Relaxed structures: Cmce Bi2TeO6(010) on P31c Si3N4(10-10)

3 cells of Bi2TeO6(010) on 2 of Si3N4(10-10), with [001] along [0001]; the film is strained by +4.5% and −3.7% in the plane and −0.5% along its normal. The learned potential PET-MAD placed the film on the substrate, for up to three pairs of terminations. DFT then relaxed up to 6 Å on each side of the interface, with the rest of the substrate held and the rest of the film rigid, and the same atoms of each slab alone.

The interface (36 Bi, 96 N, 108 O, 72 Si and 18 Te atoms), relaxed in r2SCAN+rVV10:
330
Lattice="5.6136 0 0 0 15.4883 0 0 0 60.48" pbc="T T F"
N 0.843 6.242 7.629
N 0.843 13.987 7.629
N 1.518 1.291 7.812
N 1.518 9.035 7.812
N 2.784 3.973 8.21
N 2.784 11.717 8.21
Si 0.678 0.008 8.32
Si 0.678 7.752 8.32
Si 1.839 5.329 8.512
Si 1.839 13.073 8.512
Si 1.753 2.566 8.821
Si 1.753 10.31 8.821
Si 4.159 3.574 9.479
Si 4.159 11.318 9.479
N 0.137 2.799 9.717
N 0.137 10.543 9.717
N 5.445 0 9.863
N 5.445 7.744 9.863
N 3.015 2.407 10.019
N 3.015 10.151 10.019
N 1.544 5.553 10.186
N 1.544 13.297 10.186
N 4.273 5.07 10.384
N 4.273 12.814 10.384
Si 5.596 6.179 10.64
Si 5.596 13.924 10.64
Si 5.58 1.431 10.908
Si 5.58 9.175 10.908
Si 2.796 5.232 11.303
Si 2.796 12.976 11.303
Si 2.785 2.238 11.669
Si 2.785 9.982 11.669
N 1.443 1.181 11.881
N 1.443 8.926 11.881
N 4.348 1.651 12.168
N 4.348 9.395 12.168
N 2.494 3.848 12.273
N 0.181 6.541 12.327
N 2.494 11.592 12.273
N 0.181 14.285 12.327
N 2.994 6.516 12.422
N 2.994 14.26 12.422
Si 1.587 7.454 12.784
Si 1.587 15.198 12.784
Si 4.447 6.429 13.369
Si 4.447 14.173 13.369
Si 4.447 1.629 13.912
Si 2.806 4.094 13.941
Si 4.447 9.373 13.912
Si 2.806 11.838 13.941
N 4.337 4.9 14.185
N 4.337 12.644 14.185
N 1.644 0 14.49
N 4.45 0 14.49
N 0.218 2.452 14.511
N 3.025 2.452 14.469
N 1.644 7.744 14.49
N 4.45 7.744 14.49
N 0.218 10.196 14.511
N 3.025 10.196 14.469
N 1.53 4.9 14.796
N 1.53 12.644 14.796
Si 5.612 4.094 15.04
Si 5.612 11.838 15.04
Si 1.64 1.629 15.069
Si 1.64 9.373 15.069
Si 1.64 6.429 15.612
Si 1.64 14.173 15.612
Si 4.447 7.431 16.19
Si 4.447 15.175 16.19
N 0.218 6.5 16.603
N 3.025 6.536 16.624
N 0.218 14.244 16.603
N 3.025 14.281 16.624
N 5.298 3.872 16.726
N 5.298 11.616 16.726
N 1.53 1.687 16.801
N 1.53 9.431 16.801
N 4.337 1.158 17.106
N 4.337 8.902 17.106
Si 5.612 2.301 17.377
Si 5.612 10.045 17.377
Si 5.612 5.221 17.761
Si 5.612 12.966 17.761
Si 2.806 1.349 17.927
Si 2.806 9.093 17.927
Si 2.806 6.173 18.311
Si 2.806 13.917 18.311
N 1.53 5.03 18.581
N 1.53 12.774 18.581
N 4.337 5.559 18.886
N 4.337 13.303 18.886
N 2.491 0 18.962
N 2.491 7.744 18.962
N 3.025 2.628 19.084
N 0.218 2.664 19.063
N 0.218 10.409 19.063
N 3.025 10.372 19.084
Si 1.64 3.558 19.497
Si 1.64 11.303 19.497
Si 4.447 2.557 20.076
Si 4.447 10.301 20.076
Si 2.806 0.222 20.648
Si 4.447 5.501 20.619
Si 2.806 7.966 20.648
Si 4.447 13.245 20.619
N 4.337 1.028 20.892
N 4.337 8.772 20.892
N 1.644 3.872 21.197
N 4.45 3.872 21.197
N 0.218 6.324 21.218
N 3.025 6.324 21.176
N 1.644 11.616 21.197
N 4.45 11.616 21.197
N 0.218 14.068 21.218
N 3.025 14.068 21.176
N 1.53 1.028 21.502
N 1.53 8.772 21.502
Si 5.612 0.222 21.747
Si 5.612 7.966 21.747
Si 1.64 5.501 21.775
Si 1.64 13.245 21.775
Si 1.63 2.557 22.318
Si 1.655 10.303 22.312
Si 4.438 3.55 22.896
Si 4.457 11.312 22.9
N 0.212 2.624 23.324
N 3.009 2.656 23.333
N 0.237 10.388 23.295
N 3.035 10.414 23.334
N 5.31 0 23.45
N 5.299 7.757 23.419
N 1.498 5.547 23.49
N 1.541 13.292 23.53
N 4.319 5.039 23.778
N 4.345 12.778 23.832
Si 5.59 6.181 24.06
Si 0.011 13.918 24.107
Si 0.035 9.105 24.435
Si 5.597 1.353 24.497
Si 2.79 5.244 24.582
Si 2.822 12.972 24.672
Si 2.767 2.31 25.022
Si 2.845 10.032 25.017
N 1.545 8.919 25.294
N 1.503 1.157 25.356
N 4.3 1.719 25.597
N 2.491 3.911 25.637
N 4.398 9.46 25.556
N 0.162 6.574 25.737
N 2.974 6.572 25.66
N 2.579 11.595 25.721
N 0.221 14.255 25.811
N 3.033 14.271 25.817
Si 1.591 7.426 26.177
Si 1.631 15.162 26.276
Si 4.33 6.555 26.702
Si 4.458 14.223 26.83
Si 4.373 1.698 27.326
Si 2.889 4.152 27.278
Si 4.709 9.41 27.256
Si 2.882 11.726 27.402
N 4.281 5.127 27.626
O 0.469 10.119 27.738
O 1.568 7.481 27.825
N 4.206 12.822 27.848
O 0.165 2.233 27.933
N 4.451 7.811 27.868
O 1.618 15.247 27.947
N 4.36 0.037 27.953
N 3.097 2.602 27.965
N 3.414 10.239 28.029
O 1.673 12.498 28.224
O 1.703 4.696 28.298
Bi 0.132 5.943 29.11
Bi 2.747 8.568 29.3
Bi 0.029 11.522 29.282
Bi 0.314 0.787 29.442
Bi 2.912 14.024 29.374
Bi 2.762 3.493 29.962
O 2.624 1.11 30.441
O 0.453 8.988 30.448
O 0.512 13.929 30.436
O 0.496 3.669 30.458
O 2.562 6.115 30.477
O 2.484 11.523 30.509
O 4.599 2.076 31.848
O 4.609 7.232 31.823
O 4.634 12.354 31.882
O 4.077 14.944 31.898
O 4.129 4.665 31.98
O 3.981 9.77 31.952
Te 2.965 0.999 32.303
Te 0.129 3.626 32.315
Te 2.956 6.251 32.29
Te 0.094 8.806 32.262
Te 2.913 11.352 32.297
Te 0.142 13.875 32.292
O 1.267 0.006 32.632
O 1.83 2.585 32.593
O 1.778 7.754 32.631
O 1.792 12.932 32.749
O 1.316 5.121 32.752
O 1.261 10.328 32.779
O 3.38 1.062 34.115
O 5.309 3.506 34.113
O 3.38 6.225 34.115
O 5.309 8.669 34.113
O 3.38 11.388 34.115
O 5.309 13.832 34.113
Bi 0.053 1.022 35.137
Bi 3.017 3.614 35.139
Bi 0.053 6.185 35.137
Bi 3.017 8.777 35.139
Bi 0.053 11.348 35.137
Bi 3.017 13.94 35.139
O 1.543 2.31 36.408
O 4.34 2.326 36.428
O 1.537 4.901 36.415
O 4.35 4.896 36.419
O 1.543 7.473 36.408
O 4.34 7.489 36.428
O 1.537 10.063 36.415
O 4.35 10.058 36.419
O 1.543 12.636 36.408
O 4.34 12.651 36.428
O 1.537 15.226 36.415
O 4.35 15.221 36.419
Bi 2.868 1.023 37.692
Bi 0.214 3.607 37.689
Bi 2.868 6.186 37.692
Bi 0.214 8.77 37.689
Bi 2.868 11.348 37.692
Bi 0.214 13.933 37.689
O 0.572 1.121 38.696
O 2.493 3.571 38.698
O 0.572 6.284 38.696
O 2.493 8.734 38.698
O 0.572 11.447 38.696
O 2.493 13.897 38.698
O 4.504 4.729 40.026
O 4.504 9.892 40.026
O 4.504 15.055 40.026
O 4.163 2.136 40.112
O 4.163 7.299 40.112
O 4.163 12.461 40.112
Te 0.128 1.022 40.507
Te 2.937 3.605 40.509
Te 0.128 6.185 40.507
Te 2.937 8.768 40.509
Te 0.128 11.347 40.507
Te 2.937 13.93 40.509
O 1.712 5.076 40.912
O 1.712 10.239 40.912
O 1.712 15.402 40.912
O 1.367 2.475 40.988
O 1.367 7.638 40.988
O 1.367 12.8 40.988
O 5.309 0.924 42.317
O 3.38 3.644 42.319
O 5.309 6.087 42.317
O 3.38 8.806 42.319
O 5.309 11.25 42.317
O 3.38 13.969 42.319
Bi 3.017 1.033 43.344
Bi 0.053 3.604 43.342
Bi 3.017 6.196 43.344
Bi 0.053 8.766 43.342
Bi 3.017 11.358 43.344
Bi 0.053 13.929 43.342
O 1.537 2.319 44.619
O 4.35 2.314 44.624
O 1.543 4.892 44.613
O 4.34 4.907 44.633
O 1.537 7.482 44.619
O 4.35 7.477 44.624
O 1.543 10.055 44.613
O 4.34 10.07 44.633
O 1.537 12.645 44.619
O 4.35 12.64 44.624
O 1.543 15.217 44.613
O 4.34 15.233 44.633
Bi 0.214 1.026 45.894
Bi 2.868 3.604 45.897
Bi 0.214 6.189 45.894
Bi 2.868 8.767 45.897
Bi 0.214 11.351 45.894
Bi 2.868 13.93 45.897
O 2.493 0.99 46.903
O 0.572 3.703 46.901
O 2.493 6.152 46.903
O 0.572 8.865 46.901
O 2.493 11.315 46.903
O 0.572 14.028 46.901
O 4.584 2.066 48.236
O 4.584 7.229 48.236
O 4.584 12.392 48.236
O 4.098 4.637 48.278
O 4.098 9.799 48.278
O 4.098 14.962 48.278
Te 2.943 1.007 48.729
Te 0.13 3.603 48.727
Te 2.943 6.17 48.729
Te 0.13 8.765 48.727
Te 2.943 11.333 48.729
Te 0.13 13.928 48.727
O 1.812 2.564 49.188
O 1.268 5.14 49.25
O 1.812 7.726 49.188
O 1.268 10.303 49.25
O 1.812 12.889 49.188
O 1.268 15.466 49.25
O 3.516 0.943 50.541
O 5.181 3.491 50.54
O 3.516 6.106 50.541
O 5.181 8.654 50.54
O 3.516 11.268 50.541
O 5.181 13.816 50.54
Bi 5.394 1.161 51.812
Bi 3.294 3.734 51.791
Bi 5.394 6.324 51.812
Bi 3.294 8.897 51.791
Bi 5.394 11.486 51.812
Bi 3.294 14.06 51.791
O 3.933 2.128 52.879
O 4.734 4.709 52.876
O 3.933 7.291 52.879
O 4.734 9.871 52.876
O 3.933 12.453 52.879
O 4.734 15.034 52.876

The strained slab of Cmce Bi2TeO6(010) alone (36 Bi, 108 O and 18 Te atoms), relaxed in r2SCAN+rVV10:
162
Lattice="5.6136 0 0 0 15.4883 0 0 0 38.4" pbc="T T F"
O 1.702 7.281 6.805
O 1.348 12.961 6.788
O 1.23 0.423 6.883
O 1.923 4.317 6.902
O 1.582 10.123 6.875
O 4.362 2.371 7.083
Bi 0.734 5.762 7.745
Bi 2.364 14.434 7.75
Bi 2.517 8.721 8.028
Bi 0.559 11.495 7.998
Bi 5.566 1.214 8.319
Bi 3.105 3.439 8.361
O 2.482 1.181 9.237
O 0.551 3.539 9.231
O 2.452 6.177 9.206
O 0.595 8.893 9.2
O 2.463 11.458 9.207
O 0.62 14.044 9.207
O 4.586 7.249 10.544
O 4.048 9.815 10.647
O 4.637 12.385 10.58
O 4.059 14.981 10.618
O 4.554 2.105 10.65
O 4.111 4.681 10.676
Te 2.951 6.228 11.033
Te 0.113 8.787 11.022
Te 2.938 11.386 11.029
Te 0.124 13.928 11.033
Te 2.921 1.033 11.067
Te 0.147 3.62 11.07
O 1.78 7.74 11.422
O 1.265 0.006 11.473
O 1.782 2.577 11.487
O 1.295 5.145 11.474
O 1.285 10.316 11.493
O 1.778 12.915 11.469
O 3.377 1.068 12.864
O 5.305 3.512 12.862
O 3.377 6.231 12.864
O 5.305 8.675 12.862
O 3.377 11.394 12.864
O 5.305 13.837 12.862
Bi 0.049 1.028 13.886
Bi 3.013 3.62 13.888
Bi 0.049 6.191 13.886
Bi 3.013 8.783 13.888
Bi 0.049 11.354 13.886
Bi 3.013 13.946 13.888
O 1.539 2.316 15.157
O 4.337 2.332 15.177
O 1.533 4.907 15.164
O 4.346 4.902 15.168
O 1.539 7.479 15.157
O 4.337 7.494 15.177
O 1.533 10.069 15.164
O 4.346 10.064 15.168
O 1.539 12.642 15.157
O 4.337 12.657 15.177
O 1.533 15.232 15.164
O 4.346 15.227 15.168
Bi 2.864 1.028 16.441
Bi 0.21 3.613 16.438
Bi 2.864 6.191 16.441
Bi 0.21 8.776 16.438
Bi 2.864 11.354 16.441
Bi 0.21 13.939 16.438
O 0.568 1.127 17.445
O 2.49 3.577 17.447
O 0.568 6.29 17.445
O 2.49 8.74 17.447
O 0.568 11.453 17.445
O 2.49 13.902 17.447
O 4.501 4.735 18.775
O 4.501 9.898 18.775
O 4.501 15.06 18.775
O 4.159 2.142 18.861
O 4.159 7.304 18.861
O 4.159 12.467 18.861
Te 0.125 1.028 19.256
Te 2.933 3.611 19.258
Te 0.125 6.19 19.256
Te 2.933 8.773 19.258
Te 0.125 11.353 19.256
Te 2.933 13.936 19.258
O 1.363 2.481 19.737
O 1.708 5.082 19.661
O 1.363 7.643 19.737
O 1.708 10.245 19.661
O 1.363 12.806 19.737
O 1.708 15.407 19.661
O 5.305 0.93 21.066
O 3.377 3.65 21.069
O 5.305 6.093 21.066
O 3.377 8.812 21.069
O 5.305 11.256 21.066
O 3.377 13.975 21.069
Bi 3.013 1.039 22.093
Bi 0.049 3.61 22.091
Bi 3.013 6.202 22.093
Bi 0.049 8.772 22.091
Bi 3.013 11.364 22.093
Bi 0.049 13.935 22.091
O 1.533 2.325 23.368
O 4.346 2.32 23.373
O 1.539 4.898 23.362
O 4.337 4.913 23.382
O 1.533 7.488 23.368
O 4.346 7.483 23.373
O 1.539 10.06 23.362
O 4.337 10.076 23.382
O 4.346 12.646 23.373
O 1.533 12.651 23.368
O 1.539 15.223 23.362
O 4.337 15.239 23.382
Bi 0.21 1.032 24.643
Bi 2.864 3.61 24.646
Bi 0.21 6.194 24.643
Bi 2.864 8.773 24.646
Bi 0.21 11.357 24.643
Bi 2.864 13.936 24.646
O 0.568 3.708 25.65
O 0.568 8.871 25.65
O 0.568 14.034 25.65
O 2.49 0.996 25.652
O 2.49 6.158 25.652
O 2.49 11.321 25.652
O 4.58 2.072 26.985
O 4.094 4.642 27.027
O 4.58 7.235 26.985
O 4.094 9.805 27.027
O 4.58 12.398 26.985
O 4.094 14.968 27.027
Te 2.939 1.013 27.478
Te 0.126 3.608 27.476
Te 2.939 6.176 27.478
Te 0.126 8.771 27.476
Te 2.939 11.339 27.478
Te 0.126 13.934 27.476
O 1.808 2.569 27.937
O 1.808 7.732 27.937
O 1.808 12.895 27.937
O 1.264 5.146 27.999
O 1.264 10.309 27.999
O 1.264 15.472 27.999
O 3.512 0.949 29.29
O 5.178 3.497 29.289
O 3.512 6.112 29.29
O 5.178 8.659 29.289
O 3.512 11.274 29.29
O 5.178 13.822 29.289
Bi 3.291 3.74 30.54
Bi 3.291 8.902 30.54
Bi 3.291 14.065 30.54
Bi 5.39 1.167 30.561
Bi 5.39 6.329 30.561
Bi 5.39 11.492 30.561
O 3.929 2.134 31.628
O 4.73 4.714 31.625
O 3.929 7.296 31.628
O 4.73 9.877 31.625
O 3.929 12.459 31.628
O 4.73 15.04 31.625

The interface (36 Bi, 96 N, 108 O, 72 Si and 18 Te atoms), relaxed in r2SCAN+rVV10:
330
Lattice="5.6136 0 0 0 15.4883 0 0 0 60.48" pbc="T T F"
Si 5.57 0.753 7.524
Si 5.57 8.497 7.524
N 1.598 1.053 7.666
N 1.598 8.797 7.666
N 2.188 3.832 7.801
N 2.188 11.576 7.801
N 4.275 1.631 7.997
N 0.08 6.882 8.016
N 4.275 9.376 7.997
N 0.08 14.626 8.016
Si 2.639 2.337 8.148
Si 2.639 10.081 8.148
N 2.951 6.314 8.373
N 2.951 14.058 8.373
Si 1.681 7.311 8.627
Si 1.681 15.055 8.627
Si 2.659 4.718 9.116
Si 4.455 6.425 9.135
Si 2.659 12.462 9.116
Si 4.455 14.169 9.135
Si 4.406 1.581 9.815
N 4.346 4.861 9.812
Si 4.406 9.325 9.815
N 4.346 12.605 9.812
N 2.893 2.305 9.965
N 2.893 10.049 9.965
N 0.167 2.429 10.303
N 1.585 7.73 10.296
N 4.462 7.704 10.31
N 0.167 10.174 10.303
N 4.462 15.448 10.31
N 1.585 15.474 10.296
N 1.467 4.974 10.43
N 1.467 12.718 10.43
Si 5.582 4.106 10.741
Si 5.582 11.85 10.741
Si 1.6 1.611 10.828
Si 1.6 9.356 10.828
Si 1.617 6.413 11.38
Si 1.617 14.157 11.38
Si 4.442 7.4 11.982
Si 4.442 15.145 11.982
N 0.223 6.506 12.401
N 3.018 6.502 12.378
N 0.223 14.25 12.401
N 3.018 14.246 12.378
N 1.53 1.687 12.549
N 5.298 3.872 12.473
N 1.53 9.431 12.549
N 5.298 11.616 12.473
N 4.337 1.158 12.854
N 4.337 8.902 12.854
Si 5.612 2.301 13.124
Si 5.612 10.045 13.124
Si 5.612 5.221 13.508
Si 5.612 12.966 13.508
Si 2.806 1.349 13.674
Si 2.806 9.093 13.674
Si 2.806 6.173 14.058
Si 2.806 13.917 14.058
N 1.53 5.03 14.329
N 1.53 12.774 14.329
N 4.337 5.559 14.634
N 4.337 13.303 14.634
N 2.491 0 14.709
N 2.491 7.744 14.709
N 3.025 2.628 14.832
N 0.218 2.664 14.811
N 0.218 10.409 14.811
N 3.025 10.372 14.832
Si 1.64 3.558 15.245
Si 1.64 11.303 15.245
Si 4.447 2.557 15.823
Si 4.447 10.301 15.823
Si 2.806 0.222 16.395
Si 4.447 5.501 16.366
Si 2.806 7.966 16.395
Si 4.447 13.245 16.366
N 4.337 1.028 16.639
N 4.337 8.772 16.639
N 1.644 3.872 16.945
N 4.45 3.872 16.945
N 3.025 6.324 16.924
N 1.644 11.616 16.945
N 4.45 11.616 16.945
N 3.025 14.068 16.924
N 0.218 6.324 16.965
N 0.218 14.068 16.965
N 1.53 1.028 17.25
N 1.53 8.772 17.25
Si 5.612 0.222 17.494
Si 1.64 5.501 17.523
Si 5.612 7.966 17.494
Si 1.64 13.245 17.523
Si 1.64 2.557 18.066
Si 1.64 10.301 18.066
Si 4.447 3.558 18.644
Si 4.447 11.303 18.644
N 0.218 2.628 19.057
N 3.025 2.664 19.078
N 0.218 10.372 19.057
N 3.025 10.409 19.078
N 5.298 0 19.18
N 5.298 7.744 19.18
N 1.53 5.559 19.255
N 1.53 13.303 19.255
N 4.337 5.03 19.561
N 4.337 12.774 19.561
Si 5.612 6.173 19.831
Si 5.612 13.917 19.831
Si 5.612 1.349 20.215
Si 5.612 9.093 20.215
Si 2.806 5.221 20.381
Si 2.806 12.966 20.381
Si 2.806 2.301 20.765
Si 2.806 10.045 20.765
N 1.53 1.158 21.035
N 1.53 8.902 21.035
N 4.331 1.683 21.322
N 2.504 3.874 21.424
N 4.365 9.47 21.378
N 2.496 11.616 21.433
N 0.219 6.524 21.511
N 3.042 6.505 21.523
N 0.231 14.243 21.51
N 3.032 14.231 21.532
Si 1.643 7.405 21.938
Si 1.643 15.168 21.933
Si 4.453 6.413 22.535
Si 4.456 14.167 22.513
Si 4.449 1.647 23.052
Si 2.821 4.08 23.12
Si 4.411 9.35 23.111
Si 2.81 11.833 23.122
N 4.346 4.903 23.381
N 4.333 12.654 23.412
N 4.464 0.009 23.585
N 3.018 2.432 23.635
N 0.228 2.475 23.6
N 1.626 7.7 23.617
N 2.98 10.179 23.634
N 1.628 15.474 23.607
N 4.458 7.732 23.657
N 1.571 4.881 23.993
N 0.09 10.168 24.029
N 1.573 12.62 24.031
Si 1.599 1.616 24.197
Si 0.024 4.091 24.247
Si 1.652 9.288 24.218
Si 5.598 12.024 24.437
Si 1.612 6.393 24.832
Si 1.66 14.195 24.777
Si 4.453 15.156 25.26
Si 4.482 7.297 25.359
N 0.143 14.113 25.592
N 0.206 6.407 25.764
N 2.931 14.572 25.837
N 1.453 1.52 25.93
N 5.322 3.698 25.869
N 2.928 6.785 25.859
N 1.479 9.216 25.936
Si 5.505 9.886 25.968
N 5.288 11.549 26.095
N 4.345 1.029 26.291
N 4.305 8.774 26.387
Si 5.572 2.179 26.637
Si 2.703 0.631 26.7
Si 2.647 8.263 26.779
Bi 5.461 13.169 27.518
Bi 5.522 4.889 27.591
O 1.956 4.735 28.1
O 1.825 13.156 28.058
O 5.472 2.637 28.181
O 2.355 0.512 28.252
O 2.218 7.769 28.275
O 1.911 10.397 28.388
Bi 2.785 11.992 29.414
Bi 2.895 5.732 29.579
Bi 1.124 9.009 29.7
Bi 3.257 1.12 29.994
O 3.065 3.723 30.644
O 1.074 6.494 30.581
O 3.083 9.064 30.625
O 1.024 11.536 30.606
O 3.133 14.348 30.634
O 1.212 1.304 30.675
O 5.185 4.81 31.997
O 5.211 9.956 32.041
O 5.237 15.144 32.035
O 4.636 2.197 32.142
O 4.617 7.387 32.069
O 4.597 12.527 32.097
Te 0.671 6.347 32.441
Te 0.734 1.199 32.47
Te 3.535 3.782 32.466
Te 3.526 8.966 32.459
Te 0.681 11.552 32.465
Te 3.568 14.146 32.454
O 2.381 5.358 32.745
O 1.835 7.911 32.84
O 2.348 10.494 32.848
O 1.871 13.073 32.821
O 2.413 0.186 32.887
O 1.908 2.73 32.975
O 0.281 1.106 34.281
O 3.966 3.825 34.283
O 0.281 6.268 34.281
O 3.966 8.988 34.283
O 0.281 11.431 34.281
O 3.966 14.15 34.283
Bi 3.604 1.214 35.308
Bi 0.639 3.785 35.306
Bi 3.604 6.377 35.308
Bi 0.639 8.947 35.306
Bi 3.604 11.54 35.308
Bi 0.639 14.11 35.306
O 2.123 2.5 36.583
O 4.936 2.495 36.588
O 2.129 5.073 36.577
O 4.927 5.088 36.597
O 2.123 7.663 36.583
O 4.936 7.658 36.588
O 2.129 10.236 36.577
O 4.927 10.251 36.597
O 2.123 12.826 36.583
O 4.936 12.821 36.588
O 2.129 15.398 36.577
O 4.927 15.414 36.597
Bi 0.8 1.207 37.858
Bi 3.454 3.785 37.861
Bi 0.8 6.37 37.858
Bi 3.454 8.948 37.861
Bi 0.8 11.532 37.858
Bi 3.454 14.111 37.861
O 3.08 1.171 38.867
O 1.158 3.884 38.865
O 3.08 6.334 38.867
O 1.158 9.046 38.865
O 3.08 11.496 38.867
O 1.158 14.209 38.865
O 5.091 2.329 40.195
O 5.091 7.491 40.195
O 5.091 12.654 40.195
O 4.749 4.898 40.281
O 4.749 10.061 40.281
O 4.749 15.224 40.281
Te 3.523 1.204 40.678
Te 0.715 3.784 40.675
Te 3.523 6.367 40.678
Te 0.715 8.947 40.675
Te 3.523 11.53 40.678
Te 0.715 14.11 40.675
O 2.299 2.676 41.081
O 2.299 7.838 41.081
O 2.299 13.001 41.081
O 1.953 0.074 41.157
O 1.953 5.237 41.157
O 1.953 10.4 41.157
O 3.966 1.243 42.488
O 0.281 3.687 42.486
O 3.966 6.406 42.488
O 0.281 8.85 42.486
O 3.966 11.569 42.488
O 0.281 14.012 42.486
Bi 0.639 1.203 43.511
Bi 3.604 3.795 43.513
Bi 0.639 6.366 43.511
Bi 3.604 8.958 43.513
Bi 0.639 11.529 43.511
Bi 3.604 14.121 43.513
O 2.129 2.491 44.782
O 4.927 2.507 44.801
O 2.123 5.082 44.788
O 4.936 5.077 44.793
O 2.129 7.654 44.782
O 4.927 7.67 44.801
O 2.123 10.245 44.788
O 4.936 10.24 44.793
O 2.129 12.817 44.782
O 4.927 12.832 44.801
O 2.123 15.407 44.788
O 4.936 15.402 44.793
Bi 3.454 1.204 46.065
Bi 0.8 3.788 46.063
Bi 3.454 6.367 46.065
Bi 0.8 8.951 46.063
Bi 3.454 11.529 46.065
Bi 0.8 14.114 46.063
O 1.158 1.302 47.07
O 3.08 3.752 47.072
O 1.158 6.465 47.07
O 3.08 8.915 47.072
O 1.158 11.628 47.07
O 3.08 14.078 47.072
O 4.684 2.236 48.446
O 5.17 4.829 48.404
O 4.684 7.399 48.446
O 5.17 9.992 48.404
O 4.684 12.562 48.446
O 5.17 15.154 48.404
Te 0.716 1.202 48.896
Te 3.529 3.77 48.898
Te 0.716 6.365 48.896
Te 3.529 8.933 48.898
Te 0.716 11.528 48.896
Te 3.529 14.095 48.898
O 2.398 0.163 49.357
O 1.854 2.74 49.419
O 2.398 5.326 49.357
O 1.854 7.903 49.419
O 2.398 10.489 49.357
O 1.854 13.066 49.419
O 0.154 1.091 50.708
O 4.102 3.705 50.71
O 0.154 6.253 50.708
O 4.102 8.868 50.71
O 0.154 11.416 50.708
O 4.102 14.031 50.71
Bi 3.881 1.334 51.96
Bi 0.367 3.923 51.981
Bi 3.881 6.496 51.96
Bi 0.367 9.086 51.981
Bi 3.881 11.659 51.96
Bi 0.367 14.249 51.981
O 5.32 2.308 53.044
O 4.519 4.89 53.047
O 5.32 7.471 53.044
O 4.519 10.053 53.047
O 5.32 12.634 53.044
O 4.519 15.216 53.047
